Relaxed structures from a DFT study of HCHO adsorbed on bare anatase TiO2(101)

They can include metastable forms and reference structures, such as a clean host or a free molecule. Learned potentials proposed many of the starting structures, and made any amorphous part.

A slab (CH2O97Ti48), relaxed in r2SCAN+rVV10 with the first 36 atoms held:
148
Lattice="11.3252 0 0 0 10.2475 0 0 0 30" pbc="T T F"
O 3.773 1.525 5
O 7.548 1.525 5
O 11.323 1.525 5
O 1.885 6.649 5
O 5.661 6.649 5
O 9.436 6.649 5
O 1.886 3.627 5.66
O 5.661 3.627 5.66
O 9.436 3.627 5.66
O 3.773 8.751 5.66
O 7.548 8.751 5.66
O 11.323 8.751 5.66
Ti 3.774 3.12 5.878
Ti 7.549 3.12 5.878
Ti 11.324 3.12 5.878
Ti 1.886 8.243 5.878
Ti 5.661 8.243 5.878
Ti 9.436 8.243 5.878
Ti 3.773 0.345 6.408
Ti 7.548 0.345 6.408
Ti 11.323 0.345 6.408
O 3.773 5.083 6.402
O 7.548 5.083 6.402
O 11.323 5.083 6.402
Ti 1.885 5.469 6.408
Ti 5.66 5.469 6.408
Ti 9.435 5.469 6.408
O 1.886 10.207 6.402
O 5.661 10.207 6.402
O 9.436 10.207 6.402
O 3.773 2.171 7.378
O 7.549 2.171 7.378
O 11.324 2.171 7.378
O 1.886 7.295 7.378
O 5.661 7.295 7.378
O 9.436 7.295 7.378
O 7.548 10.165 8.449
O 1.886 5.036 8.458
O 5.66 5.039 8.451
O 9.437 5.039 8.451
O 3.773 10.166 8.451
O 11.323 10.166 8.45
Ti 0 1.671 9.32
Ti 3.772 1.671 9.32
Ti 7.548 1.671 9.32
Ti 1.886 6.78 9.32
Ti 5.66 6.793 9.321
Ti 9.436 6.792 9.321
O 1.886 2.069 9.373
O 5.661 2.07 9.37
O 9.436 2.07 9.37
O -0.001 7.19 9.372
O 3.772 7.19 9.372
O 7.548 7.191 9.369
O -0.001 3.564 9.95
O 3.773 3.564 9.949
O 7.548 3.565 9.947
O 1.886 8.688 9.938
O 5.66 8.688 9.938
O 9.436 8.688 9.938
Ti 1.886 3.945 10.014
Ti 5.66 3.951 9.992
Ti 9.436 3.951 9.992
Ti 0.001 9.072 9.987
Ti 3.77 9.071 9.987
Ti 7.548 9.073 9.985
O 0.002 0.61 10.845
O 3.77 0.61 10.845
O 7.549 0.608 10.841
O 1.885 5.727 10.85
O 5.661 5.732 10.844
O 9.435 5.731 10.844
O 1.887 3.516 11.987
O 5.656 3.527 11.962
O 9.442 3.527 11.962
O 3.772 8.654 11.953
O 7.548 8.652 11.953
O 11.324 8.655 11.952
Ti 0.001 0.194 12.805
Ti 3.771 0.195 12.804
Ti 7.549 0.19 12.806
Ti 1.885 5.287 12.816
Ti 5.66 5.311 12.815
Ti 9.434 5.31 12.814
O 1.886 0.576 12.873
O 5.659 0.578 12.858
O 9.438 0.577 12.859
O -0.001 5.692 12.86
O 3.771 5.692 12.86
O 7.548 5.694 12.86
O 7.549 2.07 13.427
O 1.886 7.191 13.425
O 5.66 7.191 13.426
O 9.435 7.191 13.425
O -0.001 2.063 13.459
O 3.773 2.062 13.464
Ti 5.662 2.47 13.486
Ti 9.435 2.469 13.487
Ti 0.004 7.585 13.467
Ti 3.767 7.585 13.469
Ti 7.548 7.593 13.475
Ti 1.886 2.457 13.557
O 0.001 9.344 14.342
O 3.771 9.343 14.342
O 7.547 9.347 14.342
O 1.885 4.228 14.37
O 5.656 4.228 14.354
O 9.434 4.226 14.354
O 5.692 1.985 15.428
O 9.419 1.979 15.433
O 3.774 7.099 15.418
O 7.547 7.097 15.425
O 11.323 7.097 15.411
O 1.879 1.975 15.498
Ti 1.882 3.792 16.407
Ti 5.654 3.81 16.397
Ti 9.433 3.806 16.397
O 3.77 4.204 16.402
O 7.544 4.198 16.397
O 11.319 4.199 16.396
Ti 7.549 8.924 16.386
Ti 11.322 8.946 16.354
Ti 3.772 8.953 16.351
O 1.882 9.328 16.393
O 5.668 9.316 16.373
O 9.432 9.322 16.363
Ti 5.675 1.031 16.922
Ti 9.428 1.028 16.931
Ti 3.767 6.165 16.922
Ti 7.546 6.152 16.925
Ti 11.322 6.155 16.91
O 3.799 0.538 17.099
Ti 1.884 1.026 17.079
O 7.551 0.512 17.172
O 11.302 0.522 17.153
O 1.881 5.667 17.157
O 5.656 5.656 17.155
O 9.433 5.651 17.151
O 5.656 2.629 17.803
O 9.434 2.63 17.807
O 3.758 7.777 17.793
O 7.553 7.754 17.801
O 11.313 7.762 17.784
O 1.876 2.677 17.851
H 1.647 8.48 18.967
O 2.073 0.202 19.133
C 2.01 9.318 19.571
H 2.313 9.131 20.612

A slab (CH2O97Ti48), relaxed in r2SCAN+rVV10 with the first 36 atoms held:
148
Lattice="11.3252 0 0 0 10.2475 0 0 0 30" pbc="T T F"
O 3.773 1.525 5
O 7.548 1.525 5
O 11.323 1.525 5
O 1.885 6.649 5
O 5.661 6.649 5
O 9.436 6.649 5
O 1.886 3.627 5.66
O 5.661 3.627 5.66
O 9.436 3.627 5.66
O 3.773 8.751 5.66
O 7.548 8.751 5.66
O 11.323 8.751 5.66
Ti 3.774 3.12 5.878
Ti 7.549 3.12 5.878
Ti 11.324 3.12 5.878
Ti 1.886 8.243 5.878
Ti 5.661 8.243 5.878
Ti 9.436 8.243 5.878
Ti 3.773 0.345 6.408
Ti 7.548 0.345 6.408
Ti 11.323 0.345 6.408
O 3.773 5.083 6.402
O 7.548 5.083 6.402
O 11.323 5.083 6.402
Ti 1.885 5.469 6.408
Ti 5.66 5.469 6.408
Ti 9.435 5.469 6.408
O 1.886 10.207 6.402
O 5.661 10.207 6.402
O 9.436 10.207 6.402
O 3.773 2.171 7.378
O 7.549 2.171 7.378
O 11.324 2.171 7.378
O 1.886 7.295 7.378
O 5.661 7.295 7.378
O 9.436 7.295 7.378
O 7.549 10.165 8.449
O 1.886 5.036 8.458
O 5.66 5.039 8.451
O 9.437 5.039 8.451
O 3.774 10.166 8.45
O 11.324 10.166 8.451
Ti 0 1.671 9.32
Ti 3.773 1.671 9.32
Ti 7.549 1.671 9.32
Ti 1.886 6.781 9.32
Ti 5.661 6.793 9.321
Ti 9.437 6.793 9.321
O 1.886 2.07 9.373
O 5.661 2.071 9.37
O 9.437 2.071 9.37
O 0 7.191 9.372
O 3.773 7.191 9.372
O 7.549 7.192 9.369
O -0.001 3.564 9.95
O 3.773 3.564 9.95
O 7.549 3.565 9.947
O 1.886 8.688 9.938
O 5.661 8.688 9.938
O 9.437 8.688 9.938
Ti 1.886 3.946 10.014
Ti 5.661 3.951 9.992
Ti 9.437 3.952 9.992
Ti 0.002 9.072 9.988
Ti 3.771 9.072 9.987
Ti 7.549 9.074 9.986
O 0.002 0.611 10.845
O 3.77 0.611 10.844
O 7.549 0.609 10.841
O 1.887 5.728 10.85
O 5.663 5.732 10.844
O 9.436 5.733 10.844
O 1.885 3.517 11.987
O 5.656 3.528 11.962
O 9.442 3.528 11.962
O 0 8.655 11.953
O 3.773 8.655 11.952
O 7.55 8.653 11.953
Ti 0.002 0.196 12.805
Ti 3.771 0.196 12.805
Ti 7.549 0.191 12.806
Ti 1.887 5.289 12.816
Ti 5.663 5.311 12.813
Ti 9.437 5.312 12.814
O 1.886 0.578 12.873
O 5.66 0.578 12.858
O 9.438 0.58 12.858
O 0.001 5.693 12.86
O 3.773 5.693 12.86
O 7.55 5.695 12.86
O 7.548 2.071 13.427
O 1.887 7.192 13.425
O 5.662 7.193 13.425
O 9.438 7.193 13.426
O -0.001 2.063 13.465
O 3.774 2.064 13.459
Ti 5.662 2.47 13.487
Ti 9.436 2.471 13.486
Ti 0.005 7.587 13.469
Ti 3.769 7.586 13.467
Ti 7.55 7.595 13.476
Ti 1.887 2.458 13.557
O 0.001 9.344 14.342
O 3.772 9.345 14.342
O 7.551 9.348 14.342
O 1.887 4.229 14.37
O 5.664 4.227 14.354
O 9.441 4.23 14.354
O 5.678 1.981 15.433
O 9.405 1.987 15.429
O 3.774 7.099 15.411
O 7.551 7.099 15.425
O 11.323 7.1 15.419
O 1.894 1.976 15.498
Ti 1.89 3.794 16.406
Ti 5.664 3.808 16.396
Ti 9.443 3.812 16.397
O 0.002 4.207 16.402
O 3.778 4.202 16.396
O 7.553 4.2 16.397
Ti 3.775 8.949 16.353
Ti 7.547 8.926 16.386
Ti 0 8.954 16.352
O 1.89 9.331 16.393
O 5.665 9.325 16.363
O 9.43 9.319 16.373
Ti 5.67 1.03 16.931
Ti 9.423 1.033 16.922
Ti 0.006 6.167 16.923
Ti 3.776 6.157 16.91
Ti 7.552 6.154 16.926
O 11.299 0.539 17.101
Ti 1.889 1.028 17.079
O 3.795 0.523 17.154
O 7.546 0.514 17.173
O 1.891 5.67 17.157
O 5.664 5.653 17.151
O 9.441 5.658 17.156
O 5.664 2.633 17.806
O 9.442 2.631 17.803
O 0.015 7.779 17.794
O 3.786 7.765 17.784
O 7.544 7.756 17.801
O 1.895 2.68 17.851
H 2.131 8.484 18.967
O 1.706 0.207 19.136
C 1.773 9.322 19.574
H 1.479 9.136 20.618
